Relaxed structures: IrMo on amorphous ZrO2

The learned potential PET-MAD made the oxide and the electrode by melting and quenching. DFT then relaxed the atoms toward forces of 0.1 eV/Å.

A periodic stack of oxide and electrode (Ir41Mo40O84Zr42), relaxed in r2SCAN:
207
Lattice="10.5 0 0 0 10.5 0 0 0 26.2117" pbc="T T T"
Zr 3.251 2.184 0.093
O 3.167 7.123 0.16
O 6.697 5.114 0.256
Zr 1.113 6.066 0.349
Zr 9.929 2.296 0.843
Zr 9.297 9.24 0.822
O 0.445 4.216 1.033
O 3.231 0.141 1.084
O 0.148 0.3 1.245
Zr 6.666 1.026 1.2
O 8.131 7.463 1.21
O 5.021 2.503 1.323
O 0.228 7.72 1.312
O 5.106 8.342 1.536
O 7.807 2.745 1.617
O 7.676 9.815 1.929
O 4.845 5.503 1.961
O 2.405 2.354 2.078
Zr 6.687 4.405 2.208
O 2.005 5.937 2.264
Zr 1.797 0.075 2.562
O 2.47 8.667 2.554
Zr 6.845 8.003 2.681
Zr 3.829 7.133 2.82
O 10.204 2.513 2.883
Zr 1.185 4.058 2.982
O 5.827 0.81 3.128
O 7.5 5.953 3.132
Zr 4.224 2.263 3.337
Zr 0.847 7.481 3.419
O 10.326 5.675 3.6
O 0.247 9.488 3.622
O 5.839 3.603 3.872
O 3.115 3.975 3.948
O 5.354 7.536 4.046
O 2.895 0.795 4.172
O 8.522 0.61 4.263
O 2.567 7.057 4.539
O 7.887 8.217 4.494
Zr 9.475 2.357 4.876
Zr 8.731 6.132 4.887
O 0.758 3.445 4.966
O 8.428 4.136 4.986
Zr 6.553 0.64 5.065
O 10.308 7.593 5.359
Zr 9.57 9.632 5.36
O 4.921 1.894 5.457
O 5.12 9.767 5.684
Zr 6.397 3.879 5.893
Zr 2.516 4.063 5.853
O 6.815 5.911 5.929
O 10.446 0.944 6.08
O 7.576 2.138 6.073
Zr 6.348 8.001 6.143
Zr 3.473 0.398 6.231
O 1.978 9.415 6.285
O 7.628 9.866 6.398
O 1.478 5.619 6.511
O 4.432 4.464 6.625
Zr 2.479 7.427 6.578
O 4.499 7.216 6.736
O 2.526 2.251 6.752
Ir 9.688 7.523 7.482
Mo 0.635 2.115 7.87
Ir 8.371 2.197 8.058
Mo 5.125 5.787 8.146
Mo 1.025 9.648 8.124
Mo 3.684 3.057 8.421
Mo 0.763 5.193 8.356
Mo 7.827 10.111 8.399
Ir 4.428 8.661 8.711
Ir 6.166 3.249 8.834
Ir 7.095 7.679 8.825
Mo 5.672 0.568 9.122
Ir 2.884 0.679 9.093
Ir 3.124 5.607 9.42
Mo 1.419 7.651 9.372
Ir 9.954 0.791 9.622
Ir 9.857 3.536 9.735
Mo 9.291 6.146 9.684
Ir 9.487 8.687 9.841
Ir 6.975 5.277 9.998
Mo 2.002 3.15 10.297
Mo 7.641 1.673 10.653
Mo 5.194 7.15 10.738
Ir 4.495 2.237 10.9
Mo 3.85 9.752 10.927
Ir 1.13 9.73 11.067
Ir 0.8 5.477 11.318
Ir 6.437 9.868 11.396
Ir 2.808 7.438 11.519
Mo 7.742 7.656 11.595
Mo 3.549 4.891 11.803
Ir 10.2 2.035 11.998
Ir 9.041 10.147 11.967
Mo 8.856 4.251 12.235
Ir 2.448 1.188 12.307
Mo 10.359 7.726 12.345
Ir 6.349 5.44 12.47
Ir 6.55 2.796 12.593
Mo 1.568 3.656 13.004
Mo 5.078 0.498 13.146
Ir 5.375 7.907 13.394
Mo 2.749 9.116 13.431
Ir 4.088 3.011 13.502
Mo 0.478 10.478 13.648
Ir 2.16 6.291 13.769
Mo 8.206 1.369 13.948
Mo 7.892 6.689 14.04
Mo 7.664 9.181 13.971
Ir 10.236 5.318 14.103
Mo 4.736 5.407 14.462
Mo 7.726 4.065 14.699
Mo 10.415 2.44 14.774
Mo 10.436 8.024 14.813
Mo 2.817 1.349 14.94
Ir 5.84 2.005 15.351
Mo 4.71 9.835 15.351
Ir 2.378 4.127 15.486
Ir 3.694 7.503 15.594
Ir 1.775 9.54 15.817
Ir 9.815 10.443 15.995
Mo 6.327 7.157 16.083
Ir 1.374 6.479 16.449
Ir 8.982 6.532 16.378
Mo 7.128 10.235 16.378
Ir 5.799 4.42 16.515
Ir 8.334 2.083 16.605
Mo 10.045 4.306 16.653
Mo 1.37 1.984 16.956
Ir 3.934 2.817 17.23
Mo 3.782 5.66 17.45
Ir 3.404 0.309 17.49
Ir 5.121 8.676 17.724
Mo 7.842 4.4 17.857
Mo 10.384 8.044 17.947
Ir 7.779 8.161 17.928
Mo 5.817 1.08 18.099
Ir 1.697 4.281 18.086
Ir 2.573 8.247 18.122
Mo 0.775 10.326 18.266
Mo 8.668 0.222 18.48
Ir 9.947 2.587 18.616
O 6.43 3.032 19.044
O 4.443 5.431 19.549
O 5.196 10.115 19.552
Zr 6.326 6.468 19.832
O 10.206 7.301 19.793
O 7.356 0.834 19.937
O 7.935 4.981 19.888
Zr 4.507 3.307 19.962
Zr 10.154 5.212 20.039
O 7.33 8.17 20.015
O 1.683 5.242 20.073
O 1.169 0.206 20.236
O 3.316 1.662 20.3
Zr 3.026 6.813 20.323
Zr 7.916 2.752 20.537
Zr 3.317 10.165 20.572
O 10.129 3.013 20.686
Zr 0.163 8.989 20.833
O 4.846 7.842 21.009
Zr 6.558 9.715 21.13
Zr 1.577 2.394 21.303
O 8.883 9.764 21.31
O 5.974 2.929 21.536
O 2.164 8.482 21.49
O 3.204 3.692 21.648
O 6.117 5.705 21.78
O 10.073 5.539 22.002
O 4.79 10.462 22.106
O 1.969 0.786 22.493
O 3.171 6.287 22.496
O 8.37 3.173 22.651
O 6.914 8.317 22.758
O 10.48 8.302 22.842
O 7.21 0.356 23.121
O 1.077 3.402 23.133
Zr 6.493 4.174 23.106
Zr 5.202 7.158 23.056
Zr 8.692 9.229 23.301
Zr 1.908 7.71 23.485
Zr 2.884 4.364 23.56
Zr 9.944 4.75 23.79
O 9.845 0.4 23.864
Zr 5.135 0.981 23.867
O 7.896 5.444 23.884
O 4.899 5.181 24.045
O 3.813 8.408 23.973
Zr 8.342 1.776 24.237
O 3.881 2.631 24.176
Zr 1.358 0.465 24.351
O 1.447 5.844 24.368
O 6.449 2.526 24.477
O 3.414 0.401 24.896
O 1.527 9.065 25.004
O 9.449 3.174 25.169
O 5.824 7.276 25.172
O 8.675 8.583 25.219
O 9.782 5.979 25.519
Zr 7.814 6.615 25.61
O 5.679 0.085 25.785
O 1.301 1.915 25.76
O 3.108 4.356 25.916
Zr 4.67 5.712 26.135
Zr 3.973 9.128 26.069
O 8.45 0.878 26.181

A periodic stack of oxide and electrode (Ir41Mo40O84Zr42), relaxed in r2SCAN:
207
Lattice="10.5 0 0 0 10.5 0 0 0 26.7355" pbc="T T T"
O 7.238 10.029 -0.001
O 2.885 9.236 0.137
Zr 1.704 3.464 0.423
Zr 9.08 3.761 0.418
Zr 6.819 1.476 0.488
O 2.489 1.556 0.816
O 0.225 5.044 0.987
Zr 8.702 9.114 1.249
O 2.719 6.972 1.328
O 10.408 7.633 1.308
O 10.477 2.554 1.377
O 8.249 5.473 1.536
O 7.59 3.044 1.611
O 3.173 3.866 1.818
O 5.56 5.506 1.785
Zr 1.713 8.851 1.824
O 0.042 10.101 1.806
O 5.461 1.386 2.056
O 8.124 0.45 2.214
Zr 3.496 1.837 2.569
Zr 3.674 5.725 2.613
O 2.971 10.31 2.589
O 7.98 7.97 2.661
Zr 10.098 6.119 2.841
Zr 10.289 1.255 3.025
Zr 7.025 4.679 3.049
O 5.646 9.77 3.442
O 1.677 2.159 3.631
O 1.309 5.275 3.555
Zr 6.837 1.008 3.746
O 4.476 7.4 3.69
O 1.937 8.286 3.748
O 6.085 3.073 3.878
O 8.85 5.09 4.093
O 8.735 2.032 4.17
Zr 6.676 8.175 4.155
Zr 3.773 9.32 4.194
O 6.342 6.01 4.432
O 3.809 4.684 4.491
O 3.97 1.254 4.612
O 10.143 7.271 4.566
O 0.326 0.245 4.725
O 7.593 9.944 4.961
Zr 1.762 4.566 5.395
Zr 1.849 1.206 5.562
Zr 4.988 2.991 5.603
O 0.414 2.929 5.825
O 2.671 6.546 5.769
Zr 4.678 6.457 5.754
Zr 1.194 7.95 5.849
O 4.933 8.557 5.837
O 7.556 7.558 5.941
O 2.574 9.682 5.867
O 6.74 1.86 6.012
Zr 9.002 6.155 6.003
Zr 8.985 2.394 6.15
O 2.963 3.016 6.324
O 0.484 5.749 6.549
O 5.351 4.727 6.648
O 8.418 4.26 6.721
Zr 8.159 9.36 6.843
O 9.854 8.125 7.013
O 9.208 0.66 7.178
Mo 3.962 9.433 7.609
Ir 5.736 1.359 7.806
Mo 3.456 2.247 8.146
Mo 5.376 4.925 8.608
Ir 1.911 0.481 8.671
Mo 7.861 4.399 8.659
Ir 0.995 5.664 8.775
Ir 2.054 8.239 8.786
Ir 6.442 9.375 8.757
Ir 4.666 7.379 8.903
Mo 9.767 0.751 9.117
Mo 9.748 7.751 9.093
Ir 0.645 3.013 9.39
Mo 7.307 6.883 9.403
Mo 3.048 4.334 9.517
Ir 4.439 0.278 9.892
Mo 5.69 2.752 9.996
Mo 9.489 5.249 10.305
Mo 8.506 2.524 10.388
Ir 0.739 9.646 10.606
Mo 2.729 1.925 10.835
Mo 8.732 9.345 10.782
Ir 6.892 0.574 10.913
Ir 3.205 8.546 11.129
Mo 5.799 8.562 11.118
Mo 4.178 6.155 11.159
Mo 1.018 7.006 11.164
Ir 6.64 5.022 11.305
Ir 0.326 1.691 11.667
Mo 1.458 4.435 11.661
Ir 4.252 3.723 11.901
Ir 8.347 7.025 11.92
Ir 4.768 1.043 12.531
Ir 9.341 3.759 12.514
Mo 2.197 10.421 12.685
Mo 6.826 2.78 12.857
Mo 8.7 0.908 12.969
Ir 5.813 6.762 13.106
Ir 10.043 9.006 13.081
Ir 7.125 9.344 13.184
Ir 10.4 6.088 13.37
Ir 4.417 9.033 13.433
Ir 2.499 2.556 13.489
Mo 3.074 5.646 13.527
Ir 2.006 7.95 13.485
Mo 7.637 5.125 13.911
Ir 0.541 0.897 14.368
Mo 4.824 3.346 14.395
Mo 0.507 3.846 14.559
Mo 8.466 7.574 14.678
Ir 6.431 1.03 14.852
Ir 8.817 2.509 14.94
Mo 3.749 0.588 14.982
Mo 8.85 10.108 15.369
Ir 5.16 5.778 15.475
Ir 6.096 8.528 15.612
Mo 1.056 9.218 15.642
Ir 1.172 6.352 15.662
Mo 3.445 8.142 15.702
Mo 2.933 4.431 15.879
Mo 6.752 3.593 16.013
Ir 1.976 2.171 16.221
Ir 9.218 5.101 16.302
Mo 4.591 2.214 16.878
Mo 9.686 7.661 16.869
Mo 7.07 6.532 16.966
Ir 7.828 1.23 17.233
Ir 5.477 10.445 17.197
Ir 10.095 2.629 17.263
Ir 2.754 10.41 17.523
Ir 3.346 6.217 17.643
Ir 10.248 10.419 17.673
Mo 0.881 4.829 17.806
Mo 7.704 8.973 17.857
Ir 5.584 4.779 18.035
Ir 1.511 8.17 17.983
Mo 4.576 8.362 18.14
Mo 8.252 3.851 18.431
Ir 3.113 3.453 18.508
Mo 1.444 1.649 18.783
Mo 6.217 2.482 18.823
O 7.961 8.121 19.689
O 0.789 5.266 19.759
Zr 10.013 8.107 19.991
O 4.373 8.867 20.151
O 8.829 4.248 20.284
Zr 2.819 5.994 20.264
Zr 2.535 9.636 20.447
O 1.442 1.131 20.628
O 3.127 4.016 20.559
O 5.991 2.188 20.743
Zr 6.21 8.004 20.801
O 1.696 7.744 20.854
O 9.791 9.659 21.12
O 4.523 6.526 21.205
O 6.769 9.932 21.443
Zr 7.245 3.676 21.516
Zr 10.422 4.855 21.515
Zr 4.163 2.617 21.563
O 3.692 0.569 21.689
O 9.787 6.776 21.684
O 7.033 6.319 21.891
O 8.075 2.021 22.437
O 1.794 5.612 22.358
O 1.661 9.58 22.476
Zr 8.495 10.341 22.521
O 5.502 4.17 22.562
Zr 1.479 1.107 22.814
O 0.416 3.258 22.796
O 5.57 8.299 22.895
Zr 5.272 10.376 22.941
O 2.798 2.843 23.045
O 8.651 4.432 22.953
Zr 5.066 6.27 23.111
Zr 1.386 7.636 23.147
O 5.168 1.831 23.413
Zr 8.454 6.48 23.446
O 10.061 0.866 23.579
O 8.52 8.503 23.649
O 3.233 7.436 23.838
Zr 9.266 2.697 24.031
O 0.011 6.154 24.045
O 7.056 10.489 24.023
Zr 1.851 4.354 24.128
O 3.897 5.105 24.324
O 6.707 6.594 24.517
O 2.216 0.65 24.569
Zr 4.858 3.319 24.755
O 4.767 9.754 24.905
Zr 6.731 8.78 25.105
O 1.149 7.989 25.317
O 0.295 3.466 25.445
O 2.963 3.131 25.577
O 8.749 5.32 25.724
O 8.292 2.322 25.839
O 6.185 4.286 25.898
O 1.921 5.584 25.924
Zr 3.186 7.399 25.939
Zr 3.455 0.496 25.985
O 5.157 1.721 26.135
Zr 10.498 6.488 26.157
O 5.235 7.406 26.306
O 8.182 7.751 26.436
Zr 6.77 6.005 26.668

A periodic stack of oxide and electrode (Ir41Mo40O84Zr42), relaxed in r2SCAN:
207
Lattice="10.5 0 0 0 10.5 0 0 0 26.1418" pbc="T T T"
Zr 4.059 4.224 0.098
Zr 7.731 9.654 0.06
Zr 7.537 2.321 0.23
O 9.423 3.473 0.176
O 5.719 5.507 0.166
O 5.461 2.61 0.451
O 1.748 8.374 0.454
O 0.909 0.934 0.816
O 9.739 9.089 0.815
O 2.858 5.751 0.853
O 6.182 0.336 1.081
O 8.673 0.829 1.093
O 8.08 6.068 1.153
O 3.467 0.014 1.301
O 1.192 3.486 1.622
O 0.247 6.034 1.599
Zr 6.047 6.927 1.612
O 4.623 8.296 1.803
O 7.405 8.492 1.946
Zr 2.539 1.82 2.121
O 7.565 3.305 2.094
O 3.827 3.745 2.213
Zr 9.592 4.038 2.253
Zr 2.492 8.821 2.315
Zr 10.04 0.206 2.44
Zr 9.233 7.36 2.402
Zr 2.168 5.116 2.747
Zr 5.4 10.039 2.849
Zr 5.75 2.801 3.021
O 1.645 0.175 3.093
O 4.281 1.312 3.22
O 10 2.203 3.212
O 0.216 8.659 3.153
O 2.404 7.095 3.339
O 8.772 5.512 3.436
O 5.97 6.331 3.471
O 6.67 1.071 3.71
O 0.462 4.552 3.972
O 3.733 9.402 3.97
O 2.289 2.456 4.223
O 9.063 10.33 4.188
O 6.315 9.115 4.498
O 3.113 5.164 4.608
O 8.729 7.586 4.639
O 5.517 3.622 4.705
Zr 2.727 0.368 5.029
Zr 0.412 2.629 5.09
Zr 6.612 7.196 5.122
Zr 9.544 5.607 5.297
Zr 10.299 9.006 5.337
Zr 7.409 0.087 5.367
Zr 2.796 7.029 5.446
O 0.631 6.877 5.531
O 0.689 0.685 5.594
O 1.926 9.018 5.711
Zr 3.719 3.641 5.827
O 9.202 3.611 5.84
O 4.75 7.346 6.107
O 7.521 5.655 6.237
O 3.743 1.613 6.292
O 6.943 1.651 6.523
O 1.549 3.702 6.485
O 8.755 9.554 6.594
Zr 7.368 3.577 6.884
O 5.337 4.059 7.151
Ir 0.53 7.122 7.616
Mo 2.056 9.398 7.773
Mo 4.514 5.922 7.853
Mo 5.134 8.605 7.861
Mo 3.634 0.921 8.143
Mo 2.133 4.648 8.101
Mo 7.633 8.829 8.093
Ir 6.181 0.772 8.315
Mo 7.18 6.508 8.275
Mo 2.752 7.336 9.001
Mo 5.13 3.657 9.133
Mo 9.54 6.09 9.305
Ir 9.075 0.119 9.407
Ir 1.152 0.558 9.439
Ir 7.782 4.022 9.444
Mo 10.291 2.961 9.576
Ir 2.618 2.849 9.798
Ir 0.47 8.348 10.021
Ir 5.392 7.324 10.101
Ir 3.69 9.448 10.123
Mo 1.228 5.496 10.326
Ir 6.397 9.777 10.388
Mo 7.375 1.721 10.514
Ir 3.833 5.355 10.483
Ir 4.748 1.318 10.599
Ir 7.583 6.197 10.972
Mo 8.603 8.531 11.059
Ir 9.826 1.403 11.525
Mo 2.213 0.765 11.741
Ir 9.406 4.252 11.695
Mo 1.204 3.133 11.926
Mo 2.252 7.954 11.917
Ir 6.729 3.82 11.983
Mo 4.124 3.347 12.087
Mo 10.342 6.695 12.467
Ir 0.077 9.546 12.482
Ir 6.294 8.065 12.566
Mo 4.611 9.96 12.568
Ir 7.79 10.485 12.62
Ir 2.352 5.339 12.714
Ir 4.979 5.848 12.793
Ir 5.773 1.632 13.286
Mo 8.479 2.488 13.614
Mo 7.883 5.59 13.551
Ir 0.546 1.34 13.811
Ir 8.582 8.233 13.832
Ir 2.322 9.71 13.962
Mo 2.969 2.468 14.12
Mo 0.236 4.529 14.306
Ir 5.857 4.06 14.529
Ir 1.694 7.143 14.46
Ir 4.267 7.862 14.456
Mo 6.503 9.745 14.812
Mo 3.594 5.136 15.044
Ir 8.795 0.301 15.109
Ir 4.264 0.464 15.269
Mo 6.507 6.877 15.352
Mo 0.163 9.152 15.4
Mo 9.712 6.598 15.46
Ir 6.663 1.801 15.805
Mo 8.091 4.286 15.783
Ir 9.906 2.53 15.974
Mo 1.578 0.844 16.168
Ir 1.763 3.498 16.288
Ir 4.356 2.907 16.472
Mo 2.683 8.768 16.462
Mo 1.437 6.169 16.874
Ir 7.809 8.376 17.004
Ir 5.201 9.141 17.046
Ir 4.144 6.738 17.093
Ir 6.072 4.782 17.491
Ir 9.797 0.191 17.637
Ir 10.381 8.047 17.64
Mo 7.339 0.222 17.731
Mo 3.47 0.681 17.666
Ir 8.501 5.941 17.672
Mo 8.086 2.687 17.881
Mo 3.278 4.557 17.981
Mo 10.479 4.302 18.227
Mo 0.775 1.99 18.48
Mo 6.29 7.139 18.527
O 1.624 5.715 18.998
O 2.863 9.78 19.336
O 4.578 1.344 19.351
Zr 4.899 9.834 19.733
O 7.353 2.921 19.765
Zr 5.231 3.125 19.817
O 10.33 8.441 19.783
O 6.966 10.165 19.764
O 3.647 4.42 19.949
Zr 7.829 4.889 20.034
Zr 3.391 6.467 20.109
O 4.995 7.766 20.225
Zr 1.115 10.019 20.217
O 9.831 4.707 20.336
O 1.403 1.618 20.387
O 7.257 6.965 20.444
Zr 0.33 6.572 20.509
Zr 8.423 8.948 20.509
O 2.043 7.708 21.174
Zr 0.587 3.284 21.292
O 6.377 4.539 21.577
O 9.542 10.289 21.57
O 4.475 2.643 21.749
O 1.423 5.176 21.713
O 9.509 7.287 21.847
O 4.527 10.391 21.758
O 4.133 5.945 21.987
O 1.87 10.166 22.119
Zr 5.998 6.846 22.154
O 9.597 2.703 22.38
O 7.346 8.814 22.419
O 7.044 1.372 22.483
Zr 3.15 1.209 22.651
O 1.999 2.874 22.853
Zr 8.987 0.974 23.137
Zr 6.009 3.085 23.061
O 4.771 8.234 23.081
Zr 2.828 4.84 23.195
Zr 2.706 8.477 23.176
Zr 5.934 10.1 23.229
O 7.415 6.245 23.452
Zr 9.081 7.749 23.753
O 4.796 1.385 23.941
O 4.474 4.108 24.181
O 2.675 6.637 24.183
O 0.75 8.202 24.192
O 2.795 10.18 24.449
O 0.19 1.267 24.491
O 9.238 9.685 24.455
O 7.259 3.649 24.693
O 7.534 0.89 24.871
O 9.779 6.159 24.924
O 1.698 4.479 25.026
O 5.659 9.626 25.136
Zr 7.79 5.548 25.377
O 7.664 7.779 25.369
Zr 0.616 9.891 25.458
Zr 0.825 2.752 25.745
Zr 1.232 6.522 25.756
Zr 4.56 0.683 25.918
O 2.949 2.333 26.122

A periodic stack of oxide and electrode (Ir41Mo40O84Zr42), relaxed in r2SCAN:
207
Lattice="10.5 0 0 0 10.5 0 0 0 26.3362" pbc="T T T"
O 1.77 6.009 0.016
Zr 10.332 7.273 0.004
Zr 6.808 8.685 0.024
O 5.633 3.897 0.098
Zr 7.283 5.323 0.242
O 7.603 0.083 0.26
Zr 6.589 1.983 0.383
O 8.277 3.175 0.371
Zr 3.806 5.84 0.556
O 8.027 7.287 1.1
O 3.489 7.832 1.127
O 9.998 1.348 1.18
O 2.219 0.101 1.323
O 10.12 9.108 1.327
O 4.971 1.395 1.499
O 0.183 3.84 1.465
O 3.017 4.269 1.817
O 5.761 9.003 1.842
O 5.249 6.06 2.046
O 0.002 6.581 1.978
O 7.73 4.731 2.161
O 7.345 1.831 2.393
Zr 0.651 0.261 2.532
Zr 8.998 3.042 2.518
Zr 3.748 2.463 2.654
Zr 1.275 5.13 2.787
Zr 6.397 0.073 3.014
Zr 9.183 7.796 2.994
Zr 4.386 7.85 3.079
O 2.474 6.733 3.35
O 8.171 9.592 3.253
O 1.979 1.773 3.403
Zr 6.333 5.234 3.582
O 5.082 3.595 3.713
O 9.97 1.504 3.913
O 10.177 4.183 3.883
O 3.056 9.138 4.029
O 0.114 9.268 3.961
O 4.761 1.133 4.081
O 7.815 6.686 4.097
O 5.628 9.153 4.395
O 5.203 6.601 4.618
O 7.605 3.903 4.716
O 2.188 4.237 4.65
O 10.38 6.722 4.688
O 7.329 0.947 4.919
Zr 1.604 7.911 4.918
Zr 0.946 2.669 5.099
Zr 8.979 10.391 5.115
Zr 6.015 2.477 5.273
Zr 9.093 5.275 5.464
Zr 4.056 10.246 5.592
Zr 6.505 7.755 5.862
O 8.178 8.804 5.971
O 2.715 6.733 6.111
O 10.172 3.799 6.406
O 5.206 3.965 6.395
Zr 3.347 4.719 6.424
O 5.158 1.133 6.605
O 7.507 6.061 6.571
O 10.087 0.604 6.729
O 4.819 8.641 6.693
Ir 1.544 10.141 6.747
Ir 2.421 2.249 7.386
Mo 3.174 7.888 7.783
Mo 0.654 3.849 8.164
Ir 6.071 3.49 8.479
Mo 7.439 5.793 8.541
Ir 4.739 1.151 8.614
Mo 9.943 0.194 8.666
Ir 4.745 5.818 8.831
Ir 8.479 8.38 8.866
Ir 5.477 8.702 8.869
Mo 2.728 10.275 8.87
Ir 2.045 5.94 9.027
Ir 9.929 6.029 8.984
Ir 0.73 8.37 8.966
Ir 7.291 0.266 9.102
Mo 8.565 3.615 9.301
Mo 3.523 3.486 9.466
Ir 1.143 1.964 9.86
Ir 3.241 8.327 10.517
Mo 6.044 1.966 10.697
Mo 6.179 7.142 10.782
Ir 9.182 1.32 10.883
Mo 6.018 4.534 10.942
Mo 0.899 4.51 10.979
Mo 8.596 6.428 11.142
Mo 8.637 9.251 11.107
Ir 3.534 0.657 11.174
Mo 3.48 5.798 11.241
Mo 0.833 10.002 11.159
Mo 0.874 7.223 11.321
Mo 5.641 9.575 11.337
Ir 8.615 3.836 11.762
Mo 3.346 3.185 11.905
Mo 0.395 2.623 12.389
Ir 7.258 0.505 12.589
Ir 4.604 7.613 12.959
Mo 2.451 8.995 13.055
Ir 6.386 2.977 13.158
Ir 10.202 5.438 13.223
Mo 7.286 5.509 13.228
Mo 9.963 8.129 13.236
Ir 7.315 8.186 13.161
Ir 2.121 0.991 13.38
Ir 4.67 4.95 13.406
Mo 9.723 0.567 13.54
Mo 4.774 0.826 13.547
Ir 2.29 6.18 13.56
Mo 8.829 3.22 14.402
Mo 3.61 2.866 14.644
Ir 5.763 9.377 14.972
Ir 7.174 1.306 15.055
Ir 0.783 2.331 15.063
Mo 8.47 9.426 15.204
Mo 0.857 9.69 15.174
Mo 1.119 4.688 15.336
Ir 8.43 6.425 15.273
Mo 5.754 6.789 15.337
Mo 0.498 7.314 15.501
Mo 3.18 7.691 15.484
Ir 3.384 10.438 15.664
Mo 6.396 4.098 15.755
Ir 3.806 5.186 15.884
Ir 9.362 1.454 16.533
Ir 5.042 1.828 16.548
Ir 9.06 4.282 16.735
Ir 1.3 0.817 17.216
Ir 2.67 3.203 17.169
Mo 7.326 7.897 17.191
Ir 7.204 10.441 17.33
Ir 1.867 5.967 17.442
Ir 2.062 8.751 17.512
Mo 4.893 9.424 17.526
Mo 9.897 9.426 17.51
Mo 7.296 2.507 17.666
Ir 4.586 6.917 17.747
Ir 9.849 6.866 17.702
Mo 7.187 5.656 17.828
Mo 0.351 3.104 17.926
Ir 5.065 3.886 18.142
Mo 3.486 0.908 18.267
O 4.744 10.128 19.458
O 7.321 2.087 19.701
O 9.863 9.899 19.652
O 0.059 2.905 19.805
O 7.378 5.577 19.917
O 4.957 7.207 19.877
Zr 7.89 0.091 19.955
O 2.678 1.244 20.101
O 4.666 4.346 20.386
O 2.416 7.905 20.422
Zr 0.409 8.164 20.384
O 10.187 6.347 20.524
Zr 0.553 1.007 20.571
Zr 6.69 3.777 20.557
O 2.132 4.616 20.747
Zr 3.509 6.2 20.919
Zr 6.695 7.101 20.956
O 7.615 8.867 21.008
Zr 3.518 9.885 21.022
Zr 0.089 4.518 21.086
Zr 3.322 2.918 21.162
O 9.183 1.112 21.416
O 1.513 9.915 21.588
O 8.548 3.972 21.821
O 1.378 2.234 22.099
O 3.998 1.079 22.217
O 5.241 6.284 22.257
O 6.138 3.048 22.397
O 10.175 8.554 22.399
O 6.855 0.275 22.489
O 4.396 8.974 22.6
O 2.598 6.739 22.72
O 7.926 6.868 22.7
Zr 8.067 1.977 23.022
O 3.403 3.691 23.037
O 0.308 4.865 23.002
Zr 8.268 9.08 23.126
Zr 1.526 8.583 23.535
Zr 8.8 5.269 23.634
Zr 5.17 0.242 23.778
O 8.938 0.287 24.045
Zr 2.211 1.886 23.99
Zr 4.852 7.323 23.98
O 6.446 8.753 24.148
O 9.171 3.156 24.233
Zr 5.211 3.641 24.222
O 2.634 10.334 24.223
Zr 1.911 5.473 24.283
O 0.462 6.945 24.339
O 6.965 4.848 24.438
O 6.575 1.84 24.624
O 4.12 1.941 24.779
O 4.013 5.371 24.841
O 3.112 7.837 24.838
O 1.573 3.588 25.055
O 0.568 1.292 25.185
O 8.79 8.503 25.263
O 0.897 9.055 25.523
O 9.202 5.543 25.69
O 4.917 9.863 25.681
O 5.789 6.867 25.888
Zr 9.704 10.355 25.947
Zr 10.303 3.024 25.967
Zr 3.019 9.449 26.251
